Relaxed point defects in GeSn2O6 (P-421m)

Each is one defect in a periodic cell, named by the atoms that it adds and removes. Nearby atoms may have rearranged, and its site needn't be the most stable one. Unless it was free, the lattice is the bulk crystal's, which may come from another functional.

One O vacancy (Ge10O59Sn20, charge +2), loosely relaxed in r2SCAN:
89
Lattice="9.2901 4.645 0 -4.645 9.2901 0 0 4.645 9.2961" pbc="T T T"
O 5.968 3.689 0.648
O 3.198 5.513 0.635
O 1.399 8.339 0.646
O 3.24 10.211 0.637
Ge -0.224 2.093 0.741
O 7.78 5.488 0.67
O -1.382 5.598 0.655
Ge 0.016 6.966 0.72
Ge 4.713 7.031 0.716
O -3.262 8.362 0.654
O 6.085 8.361 0.659
O -1.382 10.194 0.662
Ge -0.027 11.589 0.713
Ge 4.629 11.605 0.717
O -0.824 3.207 2.13
O 3.677 3.173 2.146
O 0.865 6.016 2.148
O -3.772 10.761 2.133
O 5.47 6.06 2.16
O -0.843 7.815 2.171
O 3.767 7.81 2.156
Sn -2.321 9.263 2.222
Sn 2.321 9.301 2.2
Sn 6.995 9.32 2.226
O 5.515 10.743 2.156
O 0.85 10.764 2.17
O 3.756 12.473 2.163
Sn 2.443 4.767 2.335
Sn 2.245 13.853 2.254
Sn 0.008 2.324 3.814
O 1.441 3.773 3.826
O -1.395 5.533 3.848
Sn 0.008 6.957 3.833
Sn 4.692 7.006 3.83
O -3.208 8.39 3.839
O 1.442 8.363 3.802
O 6.11 8.411 3.834
O -1.445 10.178 3.83
O 3.22 10.188 3.815
Sn -0.041 11.599 3.826
Sn 4.653 11.612 3.811
O 3.194 14.841 3.807
O 3.263 5.58 3.938
O 1.372 13.029 3.878
O 3.759 7.885 5.447
O 8.408 7.871 5.449
Sn 2.313 9.282 5.41
O -3.74 10.724 5.448
O 0.878 10.69 5.435
O 5.582 10.745 5.436
O 3.781 12.548 5.43
Sn 2.301 4.622 5.517
O 0.91 6.083 5.477
O 5.556 6.085 5.46
O -0.865 7.879 5.467
Sn -2.31 9.294 5.473
Sn 6.99 9.307 5.485
O -0.925 12.485 5.466
Sn 2.333 13.948 5.472
O 3.254 10.236 6.995
Sn 4.704 11.671 7.045
Sn 0.022 6.991 7.098
Sn 4.613 6.956 7.062
O 6.059 8.418 7.107
O 1.496 8.46 7.135
O -1.427 10.153 7.133
Sn 0.02 11.593 7.066
O 1.469 13.038 7.121
O 6.154 13.072 7.148
O 3.194 14.794 7.131
Sn 4.635 16.251 7.075
O 3.168 5.513 7.15
O 7.833 10.168 7.166
O -3.218 13.074 7.165
Ge 2.483 9.444 8.401
O 3.617 7.903 8.644
Ge 6.906 9.23 8.55
Ge -2.307 9.337 8.581
O 0.955 10.595 8.65
O 5.536 10.665 8.637
O -0.902 12.519 8.635
O 3.724 12.517 8.64
Ge -2.307 13.912 8.592
Ge 2.317 13.925 8.562
O 0.899 15.33 8.628
O 5.571 15.326 8.641
O 3.687 17.176 8.639
O 0.941 6.106 8.712
O -0.846 7.918 8.712

One Ge vacancy (Ge9O60Sn20, charge -4), loosely relaxed in r2SCAN:
89
Lattice="9.2901 4.645 0 -4.645 9.2901 0 0 4.645 9.2961" pbc="T T T"
O 1.472 3.822 0.598
O 7.819 5.467 0.584
O 5.982 3.647 0.67
O -1.441 5.648 0.665
O 3.306 5.646 0.677
Ge -0.029 6.962 0.744
Ge 4.665 6.989 0.72
O -3.206 8.287 0.652
O 1.394 8.365 0.661
O 5.97 8.4 0.655
O -1.327 10.18 0.651
O 3.248 10.218 0.655
Ge -0.024 11.593 0.718
Ge 4.671 11.618 0.704
O 3.76 3.171 2.178
Sn 2.279 4.629 2.191
Sn 7.01 4.671 2.179
O 0.856 6.135 2.211
O 5.53 6.128 2.181
O -0.854 7.867 2.195
O 3.772 7.865 2.179
Sn -2.332 9.301 2.22
Sn 2.319 9.292 2.223
Sn 6.983 9.27 2.226
O 0.877 10.727 2.178
O 5.498 10.701 2.161
O 3.784 12.445 2.175
O -0.954 3.274 2.339
O -3.693 10.645 2.332
Sn 0.007 2.318 3.723
O 3.217 5.559 3.812
Sn 4.641 6.98 3.814
Sn 0.004 11.614 3.812
Sn 4.674 11.574 3.817
O 1.427 13.038 3.804
O 3.205 14.809 3.847
O 1.441 3.771 3.855
O -1.506 5.64 3.883
Sn -0.029 6.996 3.894
O -3.134 8.276 3.874
O 1.426 8.401 3.858
O 5.973 8.477 3.894
O -1.32 10.108 3.877
O 3.211 10.175 3.861
O 5.561 6.086 5.429
O 8.395 7.855 5.443
O -3.769 10.682 5.399
O 3.721 12.476 5.423
O -0.863 12.55 5.41
Sn 2.322 13.926 5.443
Sn 2.306 4.673 5.455
O 0.888 6.093 5.502
O 3.718 7.839 5.462
O -0.862 7.879 5.548
Sn -2.31 9.279 5.47
Sn 2.3 9.279 5.5
Sn 6.992 9.295 5.486
O 5.51 10.686 5.485
O 0.925 10.753 5.462
Sn 4.675 16.226 7.025
O 3.313 5.424 7.068
Sn 4.651 6.945 7.066
O 1.457 8.447 7.144
O 6.093 8.395 7.121
O 7.821 10.143 7.135
O 3.191 10.178 7.129
O -1.537 10.285 7.077
Sn -0.031 11.646 7.065
Sn 4.633 11.634 7.069
O -3.099 12.945 7.064
O 1.45 13.073 7.102
O 5.98 13.15 7.075
O 3.191 14.792 7.097
Sn -0.005 6.971 7.321
O 1.076 5.89 8.518
O -1.077 8.048 8.534
Ge -2.326 9.296 8.549
Ge -2.323 13.927 8.543
O 3.743 7.883 8.612
Ge 2.33 9.323 8.593
Ge 6.956 9.256 8.58
O 0.92 10.749 8.629
O 5.541 10.696 8.615
O -0.912 12.569 8.647
O 3.687 12.563 8.625
Ge 2.322 13.938 8.566
O 0.951 15.306 8.623
O 5.556 15.304 8.624
O 3.725 17.122 8.601

One Ge vacancy (Ge9O60Sn20, charge -3, atomic moments summing to 0.8 μB), loosely relaxed in r2SCAN:
89
Lattice="9.2901 4.645 0 -4.645 9.2901 0 0 4.645 9.2961" pbc="T T T"
O 1.455 3.801 0.583
O 7.832 5.489 0.572
O -3.214 8.298 0.648
O 5.98 8.397 0.65
O -1.335 10.182 0.646
O 5.99 3.661 0.67
O -1.433 5.635 0.659
O 3.298 5.631 0.674
Ge -0.02 6.965 0.744
Ge 4.658 6.987 0.72
O 1.393 8.364 0.659
O 3.249 10.219 0.653
Ge -0.016 11.594 0.718
Ge 4.663 11.618 0.707
O 3.754 3.169 2.169
Sn 2.281 4.627 2.194
Sn 7.007 4.673 2.186
O 0.855 6.123 2.203
O 5.535 6.128 2.173
O -0.857 7.862 2.191
O 3.771 7.859 2.175
Sn -2.332 9.3 2.225
Sn 2.32 9.293 2.221
Sn 6.981 9.272 2.232
O 0.876 10.731 2.175
O 5.502 10.709 2.157
O 3.784 12.457 2.171
O -0.949 3.27 2.325
O -3.696 10.654 2.316
Sn 0.007 2.318 3.725
O 3.22 5.553 3.813
Sn 4.641 6.977 3.813
Sn 0.002 11.616 3.812
Sn 4.671 11.578 3.816
O 1.423 13.042 3.807
O 3.205 14.812 3.846
O 1.439 3.769 3.852
O -1.5 5.637 3.882
Sn -0.027 6.994 3.888
O -3.139 8.285 3.874
O 1.425 8.398 3.853
O 5.975 8.473 3.89
O -1.325 10.112 3.877
O 3.214 10.176 3.856
O 5.558 6.085 5.432
O 8.396 7.861 5.442
O -3.764 10.689 5.409
O -0.871 12.54 5.419
O 3.727 12.482 5.426
Sn 2.322 13.927 5.446
Sn 2.309 4.668 5.455
O 0.889 6.09 5.503
O 3.714 7.835 5.462
O -0.864 7.879 5.548
Sn -2.312 9.282 5.47
Sn 2.302 9.277 5.491
Sn 6.989 9.297 5.483
O 0.924 10.747 5.461
O 5.515 10.693 5.484
Sn 4.663 16.233 7.026
O 3.291 5.437 7.081
Sn 4.65 6.947 7.065
O 1.453 8.44 7.146
O 6.09 8.401 7.116
O 3.194 10.172 7.122
O 7.826 10.15 7.14
O -1.517 10.259 7.093
Sn -0.019 11.639 7.065
Sn 4.634 11.632 7.068
O -3.118 12.967 7.077
O 1.45 13.073 7.106
O 6.008 13.132 7.091
O 3.192 14.793 7.102
Sn -0.001 6.967 7.284
Ge -2.309 13.912 8.549
O 1.066 5.903 8.55
O 3.737 7.886 8.619
O -1.064 8.034 8.571
Ge -2.343 9.315 8.557
Ge 2.341 9.328 8.582
Ge 6.944 9.251 8.573
O 0.927 10.735 8.635
O 5.545 10.691 8.621
O -0.912 12.557 8.645
O 3.691 12.557 8.626
Ge 2.322 13.938 8.566
O 0.949 15.312 8.624
O 5.554 15.316 8.623
O 3.718 17.137 8.608

One Sn vacancy (Ge10O60Sn19, charge -4), loosely relaxed in r2SCAN:
89
Lattice="9.2901 4.645 0 -4.645 9.2901 0 0 4.645 9.2961" pbc="T T T"
Ge 4.648 11.603 0.494
O 1.414 8.35 0.638
O -1.403 10.238 0.647
O 3.25 10.191 0.639
O 1.398 3.733 0.684
O 5.986 3.719 0.688
O -1.34 5.566 0.685
O 3.254 5.561 0.675
O 7.863 5.617 0.698
Ge 4.675 6.94 0.716
Ge 0.011 6.964 0.723
O 6.06 8.299 0.682
O -3.238 8.379 0.65
Ge -0.012 11.616 0.722
Ge -0.032 2.338 0.757
O 5.501 10.721 2.114
O 3.779 12.457 2.146
O -0.865 3.216 2.203
O 3.767 3.189 2.187
O 5.494 6.049 2.189
O 0.89 6.128 2.191
O 3.758 7.799 2.167
O -0.839 7.875 2.153
Sn -2.342 9.305 2.21
Sn 2.339 9.289 2.197
Sn 6.959 9.299 2.22
O 0.88 10.745 2.171
O -3.78 10.764 2.186
Sn 2.337 13.886 2.238
Sn 2.325 4.66 2.256
O 1.422 3.774 3.835
O -1.481 5.619 3.822
Sn 4.642 6.948 3.826
Sn -0.029 7.002 3.83
O -3.149 8.318 3.81
O 1.438 8.395 3.834
O 6.001 8.431 3.813
O -1.356 10.142 3.806
O 3.213 10.178 3.834
Sn 0.013 11.615 3.832
Sn 4.674 11.585 3.762
O 3.206 14.815 3.822
Sn -0.009 2.326 3.912
O 3.205 5.535 3.898
O 1.439 13.031 3.892
O -3.725 10.668 5.347
O 5.563 6.082 5.44
O 8.359 7.907 5.359
O 5.541 10.671 5.427
O -0.922 12.483 5.439
O 3.778 12.469 5.425
Sn 2.227 4.582 5.542
O 0.876 6.112 5.456
O -0.892 7.915 5.458
O 3.753 7.873 5.45
Sn 6.996 9.249 5.48
Sn -2.356 9.333 5.475
Sn 2.327 9.285 5.478
O 0.892 10.69 5.454
Sn 2.424 13.991 5.529
O 3.223 5.559 7.107
Sn -0.047 6.986 7.096
Sn 4.675 6.966 7.073
O 1.449 8.419 7.132
O 6.046 8.458 7.136
O -1.4 10.118 7.132
O 3.2 10.154 7.127
O 7.782 10.217 7.133
Sn -0.026 11.61 7.073
Sn 4.693 11.591 7.06
O 1.425 13.016 7.099
O 6.157 13.003 7.125
O -3.178 13.093 7.187
O 3.178 14.772 7.177
Ge -2.357 13.931 8.545
Ge 2.356 13.934 8.532
O 3.7 7.906 8.64
Ge 7.042 9.215 8.583
Ge 2.321 9.286 8.586
Ge -2.394 9.36 8.576
O 5.575 10.64 8.649
O 0.95 10.675 8.64
O 3.738 12.484 8.639
O 5.627 15.278 8.639
O 0.909 6.087 8.664
O -0.932 7.932 8.672
O -0.9 12.538 8.66
O 0.906 15.33 8.66
O 3.671 17.233 8.652

One Sn vacancy (Ge10O60Sn19, charge -3, atomic moments summing to 0.8 μB), loosely relaxed in r2SCAN:
89
Lattice="9.2901 4.645 0 -4.645 9.2901 0 0 4.645 9.2961" pbc="T T T"
O -3.254 8.361 0.642
O 1.415 8.36 0.642
O -1.406 10.226 0.646
O 3.263 10.207 0.635
Ge 4.65 11.605 0.565
O 1.396 3.733 0.681
O 6.006 3.714 0.675
O -1.364 5.573 0.67
O 3.254 5.563 0.672
O 7.878 5.591 0.684
Ge 4.66 6.945 0.719
Ge 0.013 6.969 0.721
O 6.044 8.325 0.668
Ge -0.012 11.612 0.72
Ge -0.016 2.333 0.756
O -0.848 7.867 2.148
O 5.502 10.723 2.117
O -0.87 3.203 2.192
O 3.773 3.191 2.179
O 0.882 6.123 2.184
O 5.5 6.062 2.179
O 3.758 7.807 2.166
Sn -2.341 9.3 2.212
Sn 2.338 9.294 2.204
Sn 6.964 9.291 2.222
O -3.781 10.753 2.183
O 0.887 10.753 2.165
O 3.779 12.46 2.15
Sn 2.331 13.894 2.241
Sn 2.326 4.661 2.254
O 1.422 3.769 3.829
O -1.482 5.616 3.819
Sn 4.641 6.946 3.828
Sn -0.029 6.999 3.828
O -3.15 8.317 3.81
O 1.436 8.394 3.833
O 5.999 8.431 3.81
O -1.353 10.14 3.803
O 3.214 10.183 3.836
Sn 0.013 11.618 3.83
Sn 4.675 11.587 3.779
O 3.209 14.816 3.82
Sn -0.008 2.324 3.912
O 3.21 5.528 3.897
O 1.436 13.04 3.893
O 5.571 6.092 5.446
O 8.363 7.904 5.365
O -3.723 10.67 5.352
O 5.542 10.672 5.436
O -0.929 12.476 5.444
O 3.778 12.481 5.431
Sn 2.221 4.57 5.538
O 0.874 6.1 5.455
O -0.894 7.909 5.46
O 3.752 7.873 5.451
Sn 6.995 9.245 5.476
Sn -2.352 9.335 5.472
Sn 2.325 9.285 5.477
O 0.894 10.695 5.454
Sn 2.427 14.004 5.529
O 3.217 5.547 7.103
Sn -0.038 6.98 7.089
Sn 4.665 6.966 7.071
O 1.448 8.419 7.133
O 6.054 8.452 7.143
O -1.405 10.123 7.139
O 3.198 10.154 7.129
O 7.79 10.206 7.138
Sn -0.017 11.613 7.07
Sn 4.683 11.595 7.059
O 1.43 13.03 7.097
O 6.148 13.013 7.129
O -3.195 13.079 7.201
O 3.199 14.787 7.194
Ge -2.345 13.937 8.543
Ge 2.348 13.929 8.534
O 3.701 7.9 8.641
Ge -2.356 9.322 8.57
Ge 2.32 9.285 8.585
Ge 7.006 9.25 8.578
O 0.947 10.681 8.641
O 3.727 12.494 8.638
O 5.621 15.286 8.635
O 3.678 17.225 8.65
O 0.918 6.079 8.66
O -0.929 7.915 8.671
O 5.572 10.656 8.651
O -0.902 12.543 8.655
O 0.908 15.327 8.656

One interstitial O atom (Ge10O61Sn20, charge -2), loosely relaxed in r2SCAN:
91
Lattice="9.2901 4.645 0 -4.645 9.2901 0 0 4.645 9.2961" pbc="T T T"
O 6.031 3.72 0.65
O 1.369 3.785 0.628
O 1.461 8.378 0.636
O 6.049 8.363 0.642
O 3.247 10.238 0.645
Ge -0.007 2.367 0.718
O -1.385 5.591 0.659
O 3.234 5.601 0.66
O 7.893 5.575 0.653
Ge 0.051 7.007 0.704
Ge 4.634 6.982 0.719
O -3.262 8.356 0.672
O -1.414 10.233 0.683
Ge -0.033 11.604 0.727
Ge 4.637 11.595 0.733
O -0.71 8.006 2.035
O 0.967 1.564 2.06
O 5.482 6.093 2.148
O -0.873 3.146 2.184
O 3.759 3.229 2.16
Sn 6.952 4.647 2.218
Sn 2.263 4.67 2.233
O 0.844 6.14 2.19
O 3.775 7.856 2.17
Sn 2.34 9.33 2.245
Sn 6.995 9.266 2.226
O 5.486 10.7 2.157
O 0.87 10.774 2.167
O 3.774 12.481 2.165
Sn -2.397 9.228 2.295
Sn 0.078 2.129 3.838
O 1.404 3.717 3.83
O -1.27 5.354 3.845
O 3.206 5.54 3.846
Sn 4.639 6.961 3.819
Sn -0.197 7.086 3.809
O -2.383 7.67 3.773
O 1.41 8.421 3.838
O 6.035 8.41 3.84
O -1.433 10.193 3.833
O 3.273 10.254 3.841
Sn -0.038 11.631 3.813
Sn 4.807 11.763 3.826
O 1.404 13.037 3.833
O 2.984 14.996 3.839
O 5.306 13.907 3.932
O 0.859 6.103 5.408
O 3.746 7.887 5.442
Sn -2.399 9.257 5.403
Sn 2.33 9.333 5.444
O 0.896 10.758 5.442
O -0.904 12.56 5.447
Sn 2.251 4.648 5.466
O 5.497 6.06 5.472
O 8.369 7.783 5.451
Sn 6.992 9.257 5.46
O 5.557 10.707 5.47
O 3.692 12.46 5.469
Sn 2.3 13.933 5.468
O -0.748 8.045 5.571
O -3.514 10.979 5.597
O 3.164 5.549 7.117
Sn 0.043 6.98 7.07
Sn 4.62 6.983 7.071
O 1.503 8.436 7.129
O 6.095 8.422 7.126
O -1.459 10.155 7.122
O 3.205 10.171 7.125
O 7.852 10.159 7.117
Sn -0.039 11.619 7.053
Sn 4.646 11.609 7.068
O 1.439 13.076 7.124
O 6.073 13.079 7.102
O 3.208 14.802 7.114
Sn 4.647 16.299 7.096
O -3.233 13.155 7.18
O 0.93 6.072 8.647
O -0.939 7.904 8.628
O 3.715 7.914 8.649
Ge -2.311 9.315 8.557
Ge 2.329 9.318 8.568
Ge 6.967 9.3 8.571
O 0.938 10.72 8.613
O 5.573 10.686 8.638
O -0.927 12.569 8.619
O 3.733 12.556 8.63
Ge 2.328 13.948 8.563
Ge -2.313 13.976 8.604
O 0.914 15.336 8.634
O 5.571 15.337 8.647
O 3.702 17.192 8.655

One interstitial O atom (Ge10O61Sn20, charge -1, atomic moments summing to 0.9 μB), loosely relaxed in r2SCAN:
91
Lattice="9.2901 4.645 0 -4.645 9.2901 0 0 4.645 9.2961" pbc="T T T"
O 1.382 3.768 0.643
O 1.44 8.378 0.638
O 6.05 8.368 0.64
O 3.24 10.238 0.635
Ge -0.003 2.364 0.72
O 6.03 3.73 0.654
O -1.39 5.601 0.657
O 3.253 5.595 0.655
O 7.898 5.586 0.659
Ge 0.042 6.998 0.706
Ge 4.646 6.984 0.721
O -3.263 8.359 0.669
O -1.407 10.228 0.675
Ge -0.017 11.613 0.724
Ge 4.63 11.599 0.721
O 0.928 1.54 2.111
O -0.735 7.954 2.084
O 5.45 10.681 2.143
O -0.872 3.189 2.181
O 3.762 3.211 2.166
Sn 2.306 4.675 2.227
Sn 6.962 4.652 2.221
O 0.872 6.128 2.177
O 5.511 6.112 2.162
O 3.78 7.855 2.166
Sn 2.34 9.323 2.229
Sn 6.976 9.292 2.219
O 0.869 10.763 2.169
O 3.758 12.472 2.158
Sn -2.367 9.252 2.255
O -2.528 7.689 3.722
Sn 0.05 2.27 3.829
O 1.418 3.768 3.833
O -1.344 5.477 3.84
O 3.226 5.55 3.848
Sn -0.063 7.048 3.811
Sn 4.646 6.98 3.82
O 1.441 8.416 3.84
O 6.058 8.419 3.842
O -1.449 10.179 3.835
O 3.246 10.227 3.84
Sn -0.026 11.62 3.814
Sn 4.712 11.684 3.822
O 1.403 13.053 3.835
O 3.122 14.922 3.851
O 5.347 13.753 3.968
O 0.884 6.1 5.429
O 3.754 7.888 5.449
O 8.376 7.85 5.445
Sn -2.375 9.28 5.442
O 0.887 10.739 5.443
O -0.906 12.536 5.444
Sn 2.291 4.66 5.474
O 5.531 6.082 5.458
O -0.795 7.984 5.517
Sn 2.333 9.327 5.461
Sn 6.975 9.294 5.469
O 5.526 10.707 5.472
O -3.592 10.934 5.542
O 3.657 12.433 5.477
Sn 2.305 13.932 5.472
O 3.187 5.543 7.121
Sn 0.029 6.984 7.074
Sn 4.64 6.986 7.07
O 1.485 8.434 7.127
O 6.101 8.432 7.129
O -1.461 10.162 7.121
O 3.199 10.164 7.135
O 7.846 10.177 7.122
Sn -0.026 11.621 7.06
Sn 4.634 11.614 7.075
O 1.432 13.084 7.127
O 6.075 13.079 7.106
O 3.207 14.809 7.11
Sn 4.636 16.309 7.086
O -3.217 13.138 7.161
O 0.933 6.069 8.649
O -0.932 7.915 8.633
O 3.715 7.907 8.646
Ge -2.319 9.317 8.563
Ge 2.329 9.306 8.572
Ge 6.965 9.311 8.576
O 0.937 10.71 8.62
O 5.577 10.695 8.639
O -0.929 12.563 8.627
O 3.726 12.557 8.636
Ge 2.325 13.949 8.561
Ge -2.313 13.968 8.592
O 0.921 15.34 8.637
O 5.569 15.344 8.634
O 3.703 17.203 8.65

One interstitial Ge atom (Ge11O60Sn20, charge +4), loosely relaxed in r2SCAN:
91
Lattice="9.2901 4.645 0 -4.645 9.2901 0 0 4.645 9.2961" pbc="T T T"
Ge 1.921 2.182 0.646
O 5.962 3.747 0.645
O 1.403 3.878 0.649
O 7.924 5.369 0.646
O 3.37 5.501 0.649
O -1.322 5.58 0.649
Ge 7.364 7.058 0.635
O -3.282 8.325 0.632
Ge 4.508 6.949 0.743
Ge 0.065 6.967 0.738
O 1.381 8.394 0.67
O 6.1 8.419 0.686
O -1.422 10.149 0.682
O 3.301 10.149 0.666
Ge 0.158 11.598 0.735
Ge 4.623 11.57 0.716
O 3.616 3.04 2.091
O 5.717 6.22 2.088
O 8.182 7.753 2.137
O -3.517 10.781 2.144
O 0.952 6.155 2.188
O -0.865 7.734 2.187
O 3.734 7.746 2.2
Sn 2.343 9.269 2.247
O 0.954 10.796 2.187
O 5.555 10.806 2.17
O 3.735 12.389 2.169
Sn 2.388 4.754 2.28
Sn -2.345 9.066 2.286
Sn 7.031 9.472 2.302
Sn 2.294 13.785 2.282
Sn 0.002 2.31 3.715
O 1.36 3.821 3.78
Sn 4.731 7.001 3.845
O 6.005 8.543 3.846
O -1.323 10.006 3.819
Sn -0.035 11.535 3.831
O 3.292 14.733 3.787
O -1.32 5.524 3.921
O 3.376 5.483 3.861
Sn 0.057 6.979 3.893
O 1.408 8.441 3.863
O 3.295 10.083 3.859
Sn 4.628 11.559 3.863
O 6.02 12.998 3.898
O 1.302 13.068 3.862
O -3.702 10.738 5.349
Sn 2.323 4.608 5.444
O 8.336 7.782 5.393
O -0.964 12.411 5.412
O 0.99 6.113 5.513
O 5.654 6.139 5.451
O -0.908 7.811 5.526
O 3.706 7.776 5.479
Sn -2.297 9.285 5.469
Sn 2.352 9.268 5.499
Sn 6.977 9.27 5.508
O 0.983 10.747 5.454
O 5.624 10.763 5.506
O 3.692 12.432 5.465
Sn 2.347 13.924 5.465
Sn 0.051 11.645 7.031
Sn 4.642 16.184 6.984
O 3.297 5.323 7.112
Sn 4.608 6.878 7.067
Sn 0.018 6.953 7.138
O -1.394 10.205 7.085
Sn 4.714 11.668 7.077
O -3.225 12.99 7.064
O 1.43 13.118 7.128
O 6.03 13.217 7.131
O 3.246 14.73 7.129
O 5.993 8.432 7.155
O 1.433 8.472 7.186
O 3.341 10.106 7.151
O 7.905 10.064 7.186
Ge 7.021 9.083 8.531
Ge 2.329 9.435 8.53
Ge -2.309 9.497 8.505
Ge -2.301 13.693 8.485
O 1.138 5.979 8.571
O -1.103 7.913 8.583
O 1.009 10.757 8.632
O -0.908 12.476 8.65
O 3.696 12.495 8.65
Ge 2.337 13.921 8.574
O 0.974 15.34 8.644
O 5.594 15.368 8.63
O 3.688 17.065 8.609
O 3.535 7.688 8.742
O 5.796 10.875 8.762

One interstitial Ge atom (Ge11O60Sn20, charge +2), loosely relaxed in r2SCAN:
91
Lattice="9.2901 4.645 0 -4.645 9.2901 0 0 4.645 9.2961" pbc="T T T"
O 1.612 3.779 0.649
O -3.234 8.315 0.648
Ge 1.151 2.022 0.688
Ge -1.11 2.586 0.688
O 6.022 3.64 0.659
O 7.719 5.474 0.654
O -1.373 5.579 0.658
O 3.309 5.614 0.651
Ge 0.099 6.904 0.716
Ge 4.651 6.927 0.73
O 6.354 8.192 0.674
O 1.466 8.289 0.66
O 3.214 10.255 0.661
O -1.674 10.354 0.671
Ge 0.036 11.618 0.724
Ge 4.581 11.637 0.725
O -0.766 7.793 2.145
O 0.822 10.654 2.146
O 3.813 3.179 2.18
O 0.905 6.031 2.171
O 5.524 6.076 2.188
O 3.87 7.88 2.153
Sn 2.35 9.269 2.221
O 5.446 10.754 2.155
O 3.78 12.51 2.184
Sn 2.448 4.704 2.266
Sn -2.263 9.09 2.288
Sn 6.933 9.451 2.3
Sn 2.243 13.84 2.277
O -1.021 3.282 2.386
O -3.61 10.612 2.38
O 1.463 3.726 3.802
Sn 0.074 6.94 3.834
Sn 4.69 7.008 3.836
O 1.5 8.338 3.834
O -1.361 10.073 3.848
O 3.202 10.181 3.847
Sn 0.01 11.527 3.823
O 3.207 14.816 3.818
Sn 0.003 2.31 3.859
O -1.446 5.637 3.899
O 3.27 5.57 3.877
O 6.015 8.504 3.876
Sn 4.608 11.601 3.857
O 6.128 12.908 3.891
O 1.432 12.958 3.886
Sn 2.352 4.581 5.449
O 0.925 6.007 5.448
O 5.587 6.08 5.436
O -0.823 7.886 5.449
O -3.786 10.66 5.44
O -0.851 12.471 5.413
O 3.757 7.83 5.477
O 8.403 7.885 5.463
Sn -2.302 9.277 5.473
Sn 2.345 9.252 5.484
Sn 6.968 9.307 5.503
O 0.912 10.651 5.458
O 5.529 10.715 5.486
O 3.754 12.524 5.463
Sn 2.339 13.937 5.477
Sn 0.03 6.945 7.028
Sn 0.058 11.607 7.044
O 3.299 5.358 7.09
Sn 4.645 6.889 7.065
O 6.09 8.36 7.114
O 3.227 10.192 7.104
O -1.504 10.3 7.077
Sn 4.671 11.656 7.077
O -3.105 12.881 7.069
O 1.5 13.036 7.135
O 6.042 13.162 7.111
O 3.164 14.816 7.148
Sn 4.624 16.223 7.06
O 1.513 8.379 7.16
O 7.822 10.166 7.166
O 1.075 5.823 8.375
O -1.033 8.069 8.377
Ge 6.894 9.204 8.54
Ge 2.433 9.341 8.53
Ge -2.35 9.455 8.496
Ge -2.254 13.73 8.485
O 3.75 7.872 8.622
O 0.963 10.634 8.619
O 5.58 10.673 8.628
Ge 2.334 13.917 8.587
O 3.72 17.203 8.628
O -0.841 12.525 8.672
O 3.813 12.597 8.678
O 0.863 15.24 8.672
O 5.523 15.303 8.682

One interstitial Sn atom (Ge10O60Sn21, charge +4), loosely relaxed in r2SCAN:
91
Lattice="9.2901 4.645 0 -4.645 9.2901 0 0 4.645 9.2961" pbc="T T T"
O 5.962 3.745 0.648
O 7.927 5.358 0.645
O 3.407 5.523 0.642
O -1.299 5.573 0.644
Ge 7.343 7.042 0.642
O -3.288 8.306 0.629
Sn 1.857 2.226 0.685
O 1.348 4.081 0.656
Ge 0.075 6.979 0.73
Ge 4.524 6.982 0.739
O 1.376 8.415 0.669
O 6.101 8.426 0.693
O -1.391 10.056 0.677
O 3.301 10.151 0.67
Ge 0.164 11.588 0.719
Ge 4.63 11.563 0.721
O 3.578 3.03 2.073
O 5.74 6.237 2.08
O 8.204 7.749 2.125
O 0.988 6.217 2.197
O -0.874 7.697 2.186
O 3.737 7.749 2.206
Sn 2.342 9.273 2.25
O 0.953 10.806 2.181
O 5.562 10.797 2.174
O 3.744 12.385 2.179
Sn 2.413 4.82 2.285
Sn -2.347 9.014 2.294
Sn 7.057 9.479 2.301
O -3.61 10.652 2.273
Sn 2.299 13.777 2.284
Sn -0.021 2.309 3.752
O 1.365 3.823 3.755
Sn 4.748 7.009 3.845
O 6.026 8.541 3.838
O -1.315 9.987 3.811
Sn -0.04 11.524 3.822
O 3.257 14.742 3.802
O -1.303 5.514 3.929
O 3.402 5.483 3.875
Sn 0.058 6.985 3.894
O 1.395 8.459 3.865
O 3.289 10.083 3.862
Sn 4.63 11.546 3.869
O 6.052 12.946 3.924
O 1.284 13.067 3.855
Sn 2.315 4.597 5.439
O 8.343 7.787 5.415
O -3.709 10.724 5.362
O -0.979 12.395 5.393
O 1.001 6.115 5.497
O 5.66 6.15 5.453
O -0.902 7.814 5.523
O 3.708 7.784 5.471
Sn -2.293 9.286 5.469
Sn 2.346 9.266 5.504
Sn 6.973 9.265 5.51
O 5.611 10.744 5.511
O 0.985 10.751 5.45
O 3.695 12.438 5.463
Sn 2.337 13.921 5.466
Sn 0.042 11.657 7.015
Sn 4.648 16.17 6.999
O 3.305 5.309 7.101
Sn 0.005 6.942 7.116
Sn 4.6 6.878 7.059
O 3.347 10.12 7.141
O -1.375 10.19 7.083
Sn 4.72 11.676 7.075
O -3.196 12.944 7.051
O 1.418 13.133 7.121
O 6.045 13.211 7.133
O 3.247 14.727 7.127
O 5.991 8.425 7.156
O 1.437 8.474 7.207
O 7.884 10.065 7.18
O 1.078 5.883 8.478
Ge 7.023 9.072 8.53
Ge -2.29 9.489 8.505
Ge 2.328 9.502 8.526
Ge -2.292 13.672 8.479
O -1.093 7.896 8.597
O 1.035 10.827 8.608
O -0.914 12.451 8.639
O 3.696 12.508 8.643
Ge 2.336 13.928 8.57
O 0.983 15.344 8.632
O 5.599 15.349 8.638
O 3.69 17.057 8.611
O 3.558 7.7 8.731
O 5.802 10.889 8.764
